Relaxed structures: amorphous Al43Ca25Si25B7 oxide

A learned potential made each cell by melting and quenching, and DFT then relaxed it at 0 K.

A cell of the glass, with its volume free (Al17B3Ca10O60Si10), relaxed in r2SCAN+rVV10:
100
Lattice="11.0085 0 0 0 11.0085 0 0 0 11.0085" pbc="T T T"
O 5.659 9.92 0.025
B 1.498 7.518 0.127
O 9.361 6.445 0.237
Al 7.21 10.66 0.22
O 2.685 4.283 0.287
O 7.056 1.412 0.495
Ca 2.588 1.39 0.72
Si 9.859 5.013 0.748
Ca 10.495 2.325 1.095
O 2.109 7.58 1.241
Ca 4.306 8.433 1.232
O 6.207 3.752 1.267
O 8.074 9.682 1.425
O 10.999 9.519 1.513
O 4.589 1.499 1.598
Si 6.014 2.134 1.563
O 0.261 5.169 1.554
O 8.819 4.169 1.697
Al 1.869 4.422 1.781
Al 9.557 10.259 2.121
O 1.465 2.734 2.256
O 1.994 10.691 2.282
O 9.528 0.936 2.392
B 1.02 9.728 2.399
Al 7.351 4.032 2.62
O 8.713 7.076 2.902
Ca 10.991 7.075 2.851
O 6.111 8.458 2.91
O 6.859 2.247 3.041
O 4.322 9.889 3.04
Al 7.861 8.557 3.112
O 2.549 5.263 3.182
B 5.608 9.651 3.379
O 0.939 9.007 3.577
O 9.148 9.733 3.788
Al 3.053 10.804 3.769
Al 1.273 2.214 3.972
O 10.464 2.903 4.021
O 7.25 4.973 4.043
O 6.408 10.526 4.045
Al 9.771 1.303 4.071
O 2.973 1.53 4.159
Al 6.79 1.159 4.472
Al 8.465 6.254 4.513
O 0.367 0.653 4.55
O 10.196 5.774 4.571
Si 2.795 4.76 4.687
O 4.108 3.864 4.953
O 8.418 1.176 5.137
O 1.489 3.777 5.056
Al 10.725 4.249 5.12
O 7.95 8.009 5.131
Al 0.914 9.996 5.07
O 2.598 10.148 5.309
Al 3.991 2.158 5.462
Al 9.069 9.34 5.536
O 5.713 1.893 5.605
O 2.884 5.933 5.797
Ca 6.104 4.326 5.987
O 10.734 9.221 6.078
O 8.015 5.753 6.314
O 9.926 3.836 6.642
O 3.132 1.963 6.935
Ca 6.829 7.723 7.072
O 8.376 10.024 7.092
Ca 8.598 1.587 7.312
Si 8.727 4.727 7.334
Si 2.299 5.972 7.32
O 0.715 6.073 7.302
O 5.522 5.936 7.579
O 7.649 3.599 7.844
O 2.851 7.443 7.874
Ca 0.594 8.262 8
Si 3.007 1.225 8.338
O 1.703 0.201 8.44
O 10.493 1.745 8.431
O 2.678 4.79 8.36
O 5.221 8.732 8.367
O 9.382 5.532 8.563
Ca 0.289 4.053 8.654
Si 8.817 9.76 8.664
O 4.374 0.487 8.778
O 8.588 8.163 8.872
O 10.404 10.124 8.919
Si 3.947 7.878 8.973
Si 0.265 0.558 9.192
Si 5.567 5.616 9.15
O 2.731 2.333 9.515
Al 4.819 10.056 9.538
O 5.131 4.105 9.56
O 7.935 10.721 9.6
Al 8.632 6.619 9.706
Al 3.371 3.953 9.76
O 7.026 5.895 9.81
O 4.48 6.636 9.894
O 3.399 9.006 10.012
O 0.878 7.384 10.057
Ca 7.411 3.536 10.277
O 10.021 3.912 10.558
O 0.492 0.879 10.745

A cell of the glass, with its volume free (Al17B3Ca10O60Si10), relaxed in r2SCAN+rVV10:
100
Lattice="10.7192 0 0 0 10.7192 0 0 0 10.7192" pbc="T T T"
Al 9.565 1.761 0.305
O 7.843 2.078 0.408
B 5.287 3.822 0.449
O 4.603 5.074 0.402
Al 8.624 6.616 0.571
Al 5.38 6.795 0.554
Si 9.481 9.51 0.7
O 7.92 9.849 1.049
O 10.221 6.3 1.294
O 5.757 1.065 1.421
O 7.079 6.633 1.374
Ca 1.432 0.485 1.625
Al 0.72 7.56 1.556
O 5.881 3.573 1.659
Ca 0.264 4.235 1.711
O 10.249 2.13 1.837
O 10.57 9.105 1.85
Al 7.135 2.24 2.12
O 4.853 7.233 2.203
O 3.384 0.125 2.603
Si 4.885 0.587 2.758
O 2.254 3.837 2.834
Ca 4.293 4.858 2.762
O 1.962 7.173 2.754
Al 7.463 10.002 2.754
O 8.095 0.898 3.035
O 8.102 3.339 3.076
Al 6.415 7.129 3.102
O 5.755 9.983 3.178
O 7.878 8.337 3.273
O 8.872 5.737 3.544
Al 9.669 1.863 3.595
Ca 3.721 8.725 3.566
O 6.304 5.405 3.705
O 0.398 0.745 3.799
O 5.121 1.743 3.906
Si 7.718 4.66 3.913
O 10.628 3.526 4.065
Al 9.11 7.406 4.072
Si 1.519 3.655 4.247
Al 1.628 6.8 4.449
O 0.01 7.287 4.613
O 5.683 7.749 4.689
O 1.713 5.089 5.082
Al 1.422 0.858 5.167
O 2.643 10.319 5.215
O 2.09 2.524 5.258
O 9.245 1.647 5.424
O 7.919 4.246 5.478
O 2.751 7.531 5.526
Ca 9.989 5.281 5.598
Al 5.177 1.826 5.668
O 8.419 7.067 5.676
O 9.152 9.575 5.667
B 3.673 10.539 6.046
Si 9.611 0.31 6.232
O 5.268 3.485 6.232
Si 5.584 8.306 6.159
O 4.614 9.576 6.228
O 6.522 0.942 6.329
Si 8.535 8.354 6.6
O 0.463 0.509 6.677
O 3.851 1.045 6.668
Al 6.859 3.927 6.806
Ca 3.094 4.058 6.947
O 6.952 8.732 6.973
O 4.84 7.245 7.201
Al 2.965 7.444 7.244
O 8.771 0.46 7.69
Si 7.267 1.162 7.709
Ca 10.015 2.702 7.678
O 9.533 4.962 7.784
O 7.6 2.745 7.904
O 7.137 5.355 7.907
O 9.275 8.157 7.977
O 2.162 6.141 8.146
O 1.589 2.902 8.201
Al 5.658 6.222 8.439
O 2.589 8.765 8.377
B 8.441 5.313 8.529
O 4.418 5.034 8.552
Ca 2.454 0.514 8.753
O 6.549 0.544 9.064
Ca 10.714 6.767 9.051
Ca 7.481 9.055 9.32
Al 3.164 5.553 9.682
O 6.168 7.268 9.727
Si 1.348 3.08 9.801
O 8.615 5.657 9.818
O 10.401 2.944 9.972
Si 2.664 8.491 10.026
O 5.281 2.94 10.14
O 3.686 7.21 10.318
O 1.809 4.561 10.357
Al 6.277 1.558 10.48
O 9.197 8.156 10.541
O 10.046 0.096 10.617
O 2.002 1.844 10.562
O 1.289 7.813 10.607
O 2.892 9.938 10.627

A cell of the glass, with its volume free (Al17B3Ca10O60Si10), relaxed in r2SCAN+rVV10:
100
Lattice="10.7608 0 0 0 10.7608 0 0 0 10.7608" pbc="T T T"
O 2.974 6.623 0.11
Si 5.424 9.831 0.449
Al 7.196 7.265 0.589
O 9.97 3.832 0.737
Al 2.247 4.952 0.748
Al 0.371 2.486 0.806
Si 7.604 1.026 0.861
O 6.348 5.742 0.897
O 1.895 3.252 0.966
O 0.62 5.777 1.027
Al 3.008 8.132 1.004
O 10.594 9.705 1.063
O 6.199 0.27 1.165
Al 5.11 4.558 1.349
B 10.265 5.032 1.295
O 4.339 9.157 1.438
Ca 1.934 10.676 1.818
O 3.512 5.114 2.135
O 9.27 5.622 2.082
O 0.327 1.472 2.214
O 7.697 7.928 2.179
O 8.347 1.159 2.267
O 5.608 3.244 2.354
Ca 9.963 7.942 2.361
O 1.921 8.313 2.367
Al 9.777 0.775 3.111
B 8.601 5.012 3.158
O 7.459 5.635 3.598
Si 7.273 7.261 3.573
O 9.17 3.991 3.773
O 0.512 6.561 3.835
Si 5.391 2.762 3.88
Al 3.288 5.037 3.921
Al 1.91 7.625 3.934
O 10.033 9.78 3.89
O 1.62 0.229 4.037
O 4.709 1.236 3.998
O 5.852 7.71 4.005
O 3.34 6.776 4.471
O 9.774 1.596 4.641
O 4.326 3.829 4.566
O 1.626 4.646 4.635
O 8.532 7.677 4.617
O 6.778 2.693 4.677
Ca 1.245 2.347 4.814
Al 8.478 2.751 4.815
B 0.577 5.552 4.757
Si 0.662 10.056 4.844
Al 4.626 7.874 5.158
O 1.371 8.65 5.235
O 4.175 9.575 5.282
Si 4.308 0.443 5.375
Al 9.071 9.301 5.519
O 7.676 10.285 5.583
O 10.475 5.582 5.843
O 3.029 1.258 5.955
Al 9.038 6.639 6.028
O 10.567 10.366 6.208
O 5.454 0.757 6.54
O 8.748 3.072 6.533
O 7.736 5.596 6.603
O 5.174 7.021 6.603
O 9.366 8.124 6.894
Si 6.825 10.707 6.877
O 1.026 2.506 7.252
Si 8.138 4.218 7.457
Ca 0.905 8.868 7.523
Al 2.478 1.579 7.577
Al 5.933 5.643 7.601
Ca 9.877 1.322 7.696
O 6.36 9.361 7.666
Ca 0.592 4.659 7.889
O 7.666 0.777 7.964
O 6.629 4.01 8.102
Al 5.416 8.016 8.091
O 2.295 10.715 8.219
O 4.198 5.315 8.305
O 3.678 2.584 8.453
O 1.324 6.858 8.454
O 9.228 4.506 8.602
O 3.764 8.177 8.677
O 6.489 6.822 8.783
Ca 8.162 8.714 8.979
Ca 5.891 1.83 9.058
Al 2.944 6.549 9.062
Si 3.719 3.994 9.227
O 10.278 9.643 9.195
Al 3.217 9.788 9.328
O 2.266 4.661 9.585
O 4.663 10.57 9.932
O 10.751 1.276 10.29
Ca 0.259 7.644 10.323
O 4.648 3.867 10.525
Ca 7.936 4.47 10.476
Si 10.091 10.552 10.54
O 8.802 7.179 10.589
O 6.373 8.663 10.614
O 2.193 9.208 10.61
O 7.357 2.332 10.719
O 8.461 10.714 10.669

A cell of the glass, with its volume free (Al18B2Ca10O60Si10), relaxed in r2SCAN+rVV10:
100
Lattice="11.0671 0 0 0 11.0671 0 0 0 11.0671" pbc="T T T"
Al 8.544 2.975 0.097
Si 5.036 7.884 0.149
O 10.184 3.472 0.244
Al 2.31 9.555 0.315
Si 3.861 1.209 0.4
O 5.664 4.063 0.527
O 3.99 9.003 0.641
Ca 0.863 1.868 0.712
O 2.668 0.159 0.793
Si 11.013 4.751 0.888
O 8.558 10.102 0.942
O 6.312 7.752 1.091
O 1.4 4.107 1.197
Al 7.68 6.707 1.177
Ca 6.824 0.634 1.434
O 7.855 2.912 1.748
O 4.57 1.468 1.871
O 1.799 8.878 1.85
O 9.015 7.415 2.01
Al 6.44 4.065 2.056
O 10.377 5.094 2.343
Al 9.131 9.108 2.285
O 7.421 5.474 2.447
Ca 3.825 9.98 2.75
O 5.984 10.278 2.929
O 10.586 9.685 2.98
O 10.783 1.946 3.084
Al 9.046 2.459 3.244
Si 1.031 9.322 3.182
O 5.128 3.771 3.292
Al 4.159 2.24 3.395
Ca 1.095 4.146 3.422
Al 9.031 5.582 3.396
O 2.437 2.294 3.531
O 7.822 1.303 3.728
O 2.812 5.492 3.84
O 8.372 9.397 3.845
O 1.751 10.688 3.752
Al 1.088 1.247 4.097
O 3.997 8.061 4.095
Si 6.827 9.614 4.095
O 8.918 3.909 4.168
O 1.135 8.076 4.238
Al 4.31 4.841 4.472
Al 2.551 7.092 4.511
B 5.168 7.495 4.562
O 6.334 8.168 4.594
O 4.927 1.532 4.845
O 9.495 6.354 4.903
Al 6.724 1.259 5.037
O 5.218 6.215 5.034
Ca 9.97 8.388 5.349
O 6.683 10.574 5.453
O 0.819 1.646 5.747
O 4.258 3.986 6.008
O 2.624 6.676 6.201
Ca 9.231 4.45 6.301
O 6.755 2.332 6.443
Al 4.968 2.481 6.448
O 1.426 8.887 7.122
Al 6.676 9.805 7.059
O 5.413 8.595 7.184
O 8.358 9.317 7.224
Si 0.387 1.762 7.322
Ca 4.635 5.85 7.307
O 9.968 2.459 7.358
Si 1.962 7.421 7.468
O 0.361 0.285 8.019
O 4.287 1.988 8.041
O 6.38 0.095 8.086
O 1.468 2.681 8.148
O 8.522 5.587 8.107
Ca 8.105 1.648 8.319
O 0.975 6.473 8.285
B 9.119 9.541 8.343
O 3.361 7.539 8.44
Si 4.478 8.753 8.505
O 10.27 8.854 8.492
Al 0.785 9.757 8.538
O 3.816 10.209 8.655
Al 4.898 0.494 8.854
Al 2.969 2.926 8.931
O 6.021 5.36 9.065
O 3.525 4.56 9.256
Si 7.605 5.154 9.35
Ca 10.062 6.767 9.289
O 8.741 10.439 9.314
O 7.836 3.565 9.682
O 5.49 8.368 9.718
O 1.535 9.042 9.961
Ca 2.113 6.261 10.254
Al 4.866 4.947 10.366
O 5.138 0.719 10.592
O 3.021 2.275 10.594
O 8.086 6.024 10.661
O 8.402 1.276 10.79
Si 9.285 10.951 10.808
O 10.83 0.104 10.987
O 0.062 6.005 10.987
O 4.256 6.456 11.065

A cell of the glass, with its volume free (Al17B3Ca10O60Si10), relaxed in r2SCAN+rVV10:
100
Lattice="10.9852 0 0 0 10.9852 0 0 0 10.9852" pbc="T T T"
O 3.464 9.925 0.018
O 7.954 2.447 0.233
O 7.39 7.524 0.268
O 7.451 10.349 0.35
O 5.356 0.985 0.583
Si 9.423 2.932 0.778
Ca 0.308 9.166 0.905
O 4.66 7.743 0.997
O 10.159 1.525 1.239
Si 4.671 6.135 1.323
Si 3.774 9.033 1.312
Al 1.763 4.998 1.545
B 7.805 7.509 1.557
O 2.311 8.544 1.844
O 9.438 4.049 1.927
O 8.915 6.855 2.017
Al 7.74 10.065 2.088
O 5.847 5.631 2.228
O 3.186 5.956 2.182
Al 5.281 0.578 2.296
O 0.659 6.277 2.291
O 9.462 10.163 2.32
O 4.41 10.021 2.43
Si 10.345 0.541 2.538
Al 9.968 5.59 2.486
O 7.314 8.435 2.513
O 0.863 10.983 2.493
O 1.547 3.674 2.603
O 6.872 0.324 2.935
Al 2.071 7.184 2.913
O 4.185 1.622 3.126
Ca 2.661 10.794 3.673
O 9.748 1.279 3.868
Ca 5.979 4.863 4.25
O 9.817 5.763 4.205
Al 1.911 3.604 4.286
Ca 8.631 7.713 4.366
O 2.205 8.043 4.404
Si 4.454 2.248 4.628
O 5.997 2.617 4.82
O 3.597 3.639 4.776
O 1.342 1.994 5.008
Ca 7.464 0.989 5.135
Al 10.575 2.005 5.201
O 1.234 4.987 5.23
O 10.814 8.911 5.151
O 4.729 6.346 5.387
O 3.802 1.049 5.52
Si 10.577 5.14 5.49
O 7.1 6.498 5.547
O 10.072 3.602 5.596
Si 1.389 8.717 5.619
B 5.821 7.042 5.791
O 8.237 9.596 5.913
O 1.91 10.244 5.948
Al 2.238 1.002 6.283
Al 9.9 9.813 6.344
O 10.259 0.642 6.418
O 5.755 8.192 6.524
O 10.247 6.252 6.64
Ca 3.035 5.823 6.653
O 6.148 10.969 6.848
O 1.621 7.756 6.928
O 8.139 1.995 7.104
Al 6.874 9.391 7.061
Si 9.496 1.471 7.729
O 2.092 1.768 7.787
O 10.361 8.856 7.778
O 4.932 2.261 7.877
Al 0.188 7.167 7.877
Ca 7.522 6.516 7.975
Si 5.534 0.766 8.106
O 10.518 2.635 8.162
Al 3.36 2.649 8.608
O 3.35 4.387 8.594
O 5.815 5.282 8.623
O 7.387 8.826 8.637
Ca 6.978 3.368 8.651
O 8.63 4.808 8.704
O 0.452 5.421 8.737
O 3.694 6.908 8.74
O 4.397 10.843 8.842
O 9.525 0.334 8.872
Ca 2.786 8.914 8.95
Al 10.169 4.163 8.975
O 6.69 1.072 9.211
Si 4.355 5.539 9.262
Al 10.389 9.838 9.253
O 0.962 7.43 9.608
B 1.065 6.067 9.844
Ca 0.82 1.561 9.919
O 0.948 10.29 9.877
O 3.078 1.931 10.211
Al 7.853 8.911 10.31
Al 4.023 0.508 10.468
O 9.583 8.946 10.472
O 10.398 3.439 10.571
Al 7.018 1.012 10.888
O 1.549 5.382 10.876
O 4.428 5.357 10.901

A cell of the glass, with its volume free (Al17B3Ca10O60Si10), relaxed in r2SCAN+rVV10:
100
Lattice="10.9185 0 0 0 10.9185 0 0 0 10.9185" pbc="T T T"
O 9.539 8.772 0.231
O 8.252 0.608 0.323
O 0.135 0.674 0.339
Al 8.162 4.269 0.348
O 9.784 5.082 0.495
O 3.543 5.446 0.492
Al 9.714 10.541 0.509
O 6.728 3.039 0.712
O 5.549 6.844 0.674
O 2.556 1.203 0.936
Ca 6.549 10.185 1.026
O 0.865 3.203 1.134
B 4.622 5.952 1.167
Si 1.024 1.561 1.319
O 7.58 8.109 1.696
Si 9.155 8.523 1.839
O 4.66 10.527 1.774
Al 10.564 4.314 1.867
Si 3.737 0.849 1.986
O 7.628 5.322 1.962
O 4.464 2.319 2.17
Al 6.513 6.698 2.192
O 9.364 10.08 2.29
Al 6.173 2.571 2.371
Ca 2.814 4.312 2.448
O 4.857 5.524 2.459
O 9.912 7.428 2.71
O 0.683 5.405 2.76
O 0.651 1.215 2.852
O 9.397 3.496 2.919
O 6.972 1.056 3.008
O 3.018 0.465 3.428
Si 0.351 6.863 3.45
Al 8.054 4.488 3.484
O 1.573 7.852 3.457
Ca 9.444 1.182 3.614
O 6.582 3.555 3.763
O 6.223 7.239 3.841
B 6.728 0.812 4.343
O 2.342 2.835 4.29
Al 1.65 1.195 4.388
O 4.511 9.197 4.671
Al 4.078 10.862 4.719
O 2.953 5.278 4.766
Ca 5.322 5.182 4.858
O 5.502 0.938 4.957
O 8.087 5.382 5.005
O 10.734 6.604 5.003
Si 5.672 8.138 5.053
O 7.796 0.489 5.169
Ca 2.71 7.577 5.263
O 0.176 1.304 5.362
Si 2.459 3.918 5.467
O 2.777 0.309 5.838
O 6.943 8.835 5.77
O 0.869 4.012 6.074
O 4.913 7.109 6.056
Ca 8.684 7.385 6.24
O 8.935 2.888 6.281
Al 10.631 2.568 6.414
Al 0.226 5.644 6.384
Al 8.401 4.507 6.492
Al 7.698 10.233 6.496
O 3.528 3.497 6.608
Ca 6.416 2.185 7.012
O 9.221 9.544 6.965
O 1.448 6.524 7.192
O 6.79 4.451 7.258
O 9.679 5.418 7.299
O 2.484 8.833 7.272
Al 2.739 10.615 7.501
O 6.659 10.91 7.72
O 0.945 10.911 7.972
O 0.228 2.319 8.11
O 7.107 6.913 8.092
B 1.162 1.34 8.216
Si 1.633 7.784 8.205
Ca 4.811 7.929 8.208
Al 10.365 9.958 8.213
O 2.515 1.532 8.348
Al 3.363 3.11 8.321
O 4.277 10.277 8.305
Si 6.507 5.461 8.536
O 0.228 8.436 8.659
O 4.914 5.703 8.837
O 4.977 2.899 8.882
O 7.469 2.067 9.037
Si 5.715 10.525 9.023
O 9.517 0.213 9.217
O 2.387 4.29 9.164
O 2.682 7.236 9.328
Al 3.353 5.644 9.686
O 6.251 9.148 9.69
Ca 0.123 4.09 9.751
Si 8.699 1.472 9.909
O 7.336 5.069 9.887
Al 6.062 2.337 10.101
O 5.612 0.656 10.249
Ca 7.716 7.486 10.239
O 9.296 2.875 10.467
